Relaxed crystal structures

Cs2RbInCl6 (R-3), relaxed in r2SCAN+rVV10:
{"group": "R-3", "cell": {"a": 8.007, "c": 18.163}, "sites": [["Cs", "6c", 0, 0, 0.2519], ["Rb", "3a", 0, 0, 0], ["In", "3b", 0, 0, 0.5], ["Cl", "18f", 0.0445, 0.4586, 0.2462]]}

Cs2RbInCl6 (R3), relaxed in r2SCAN+rVV10:
{"group": "R3", "cell": {"a": 8.234, "c": 17.89}, "sites": [["Cs", "3a", 0, 0, 0.27], ["Rb", "3a", 0, 0, 0.792], ["Cs", "3a", 0, 0, 0.523], ["In", "3a", 0, 0, 0.0249], ["Cl", "9b", 0.2354, 0.2677, 0.1049], ["Cl", "9b", 0.776, 0.731, 0.9425]]}

Cs2RbInCl6 (P1), relaxed in r2SCAN+rVV10:
{"group": "P1", "cell": {"a": 7.251, "b": 8.365, "c": 7.439, "alpha": 64.26, "beta": 63.14, "gamma": 63.13}, "sites": [["In", "1a", 0, 0, 0], ["Cs", "1a", 0.4962, 0.4995, 0.4986], ["Cs", "1a", 0.2253, 0.237, 0.2698], ["Rb", "1a", 0.7648, 0.7764, 0.7248], ["Cl", "1a", 0.7551, 0.1381, 0.3047], ["Cl", "1a", 0.2481, 0.8531, 0.7024], ["Cl", "1a", 0.3165, 0.8622, 0.1312], ["Cl", "1a", 0.6963, 0.1333, 0.8527], ["Cl", "1a", 0.0891, 0.309, 0.7872], ["Cl", "1a", 0.892, 0.703, 0.227]]}

Cs2LuInCl6 (R-3), relaxed in r2SCAN+rVV10:
{"group": "R-3", "cell": {"a": 8.036, "c": 17.873}, "sites": [["Cs", "6c", 0, 0, 0.2467], ["In", "3a", 0, 0, 0], ["Lu", "3b", 0, 0, 0.5], ["Cl", "18f", 0.0398, 0.4527, 0.2491]]}

Cs2LuInCl6 (I4/m), relaxed in r2SCAN+rVV10:
{"group": "I4/m", "cell": {"a": 7.682, "c": 11.36}, "sites": [["Cs", "4d", 0, 0.5, 0.25], ["In", "2a", 0, 0, 0], ["Lu", "2b", 0, 0, 0.5], ["Cl", "4e", 0, 0, 0.272], ["Cl", "8h", 0.2097, 0.3337, 0]]}

CsSr2InCl6 (R3), relaxed in r2SCAN+rVV10:
{"group": "R3", "cell": {"a": 7.901, "c": 18.897}, "sites": [["Cs", "3a", 0, 0, 0.265], ["In", "3a", 0, 0, 0.7932], ["Sr", "3a", 0, 0, 0.0124], ["Sr", "3a", 0, 0, 0.508], ["Cl", "9b", 0.4439, 0.0262, 0.246], ["Cl", "9b", 0.5949, 0.0079, 0.7545]]}

CsCa2InBr6 (R3), relaxed in r2SCAN+rVV10:
{"group": "R3", "cell": {"a": 7.956, "c": 19.28}, "sites": [["Cs", "3a", 0, 0, 0.262], ["In", "3a", 0, 0, 0.7951], ["Ca", "3a", 0, 0, 0.0133], ["Ca", "3a", 0, 0, 0.5088], ["Br", "9b", 0.4549, 0.0114, 0.2547], ["Br", "9b", 0.5776, 0.0015, 0.7592]]}

KCa2InBr6 (Amm2), relaxed in r2SCAN+rVV10:
{"group": "Amm2", "cell": {"a": 10.747, "b": 4.227, "c": 13.882}, "sites": [["K", "2a", 0, 0, 0.25], ["In", "2b", 0.5, 0, 0.7398], ["Ca", "4c", 0.249, 0, -0.0035], ["Br", "2a", 0, 0, 0.9276], ["Br", "2b", 0.5, 0, 0.0666], ["Br", "4c", 0.1961, 0, 0.6346], ["Br", "4c", 0.3012, 0, 0.3609]]}

TlSr2InCl6 (Amm2), relaxed in r2SCAN+rVV10:
{"group": "Amm2", "cell": {"a": 10.594, "b": 4.289, "c": 13.285}, "sites": [["Tl", "2a", 0, 0, 0.252], ["In", "2b", 0.5, 0, 0.7454], ["Sr", "4c", 0.2508, 0, -0.0012], ["Cl", "2a", 0, 0, 0.9227], ["Cl", "2b", 0.5, 0, 0.0819], ["Cl", "4c", 0.1997, 0, 0.6389], ["Cl", "4c", 0.3002, 0, 0.3596]]}

RbCa2InBr6 (Amm2), relaxed in r2SCAN+rVV10:
{"group": "Amm2", "cell": {"a": 10.867, "b": 4.247, "c": 13.986}, "sites": [["Rb", "2a", 0, 0, 0.25], ["In", "2b", 0.5, 0, 0.7371], ["Ca", "4c", 0.2518, 0, -0.0037], ["Br", "2a", 0, 0, 0.9402], ["Br", "2b", 0.5, 0, 0.0664], ["Br", "4c", 0.206, 0, 0.6341], ["Br", "4c", 0.3013, 0, 0.3619]]}

RbCa2InBr6 (Pmn21), relaxed in r2SCAN+rVV10:
{"group": "Pmn2_1", "cell": {"a": 11.04, "b": 8.039, "c": 7.498}, "sites": [["Rb", "2a", 0, 0.1722, 0], ["Ca", "4b", 0.2488, 0.7502, 0.0288], ["In", "2a", 0, 0.665, 0.5529], ["Br", "2a", 0, 0.2705, 0.4396], ["Br", "2a", 0, 0.7675, 0.1366], ["Br", "4b", 0.2008, 0.941, 0.712], ["Br", "4b", 0.2066, 0.4445, 0.8424]]}

RbCa2InBr6 (P21/m), relaxed in r2SCAN+rVV10:
{"group": "P2_1/m", "cell": {"a": 9.45, "b": 4.31, "c": 15.74, "beta": 89.45}, "sites": [["Rb", "2e", 0.4239, 0.25, 0.8218], ["In", "2e", 0.9324, 0.25, 0.679], ["Ca", "2e", 0.1674, 0.25, 0.0595], ["Ca", "2e", 0.6758, 0.25, 0.4472], ["Br", "2e", 0.2913, 0.25, 0.2196], ["Br", "2e", 0.8078, 0.25, 0.2859], ["Br", "2e", 0.1589, 0.25, 0.4869], ["Br", "2e", 0.6628, 0.25, 0.0077], ["Br", "2e", 0.027, 0.25, 0.8939], ["Br", "2e", 0.5145, 0.25, 0.6058]]}
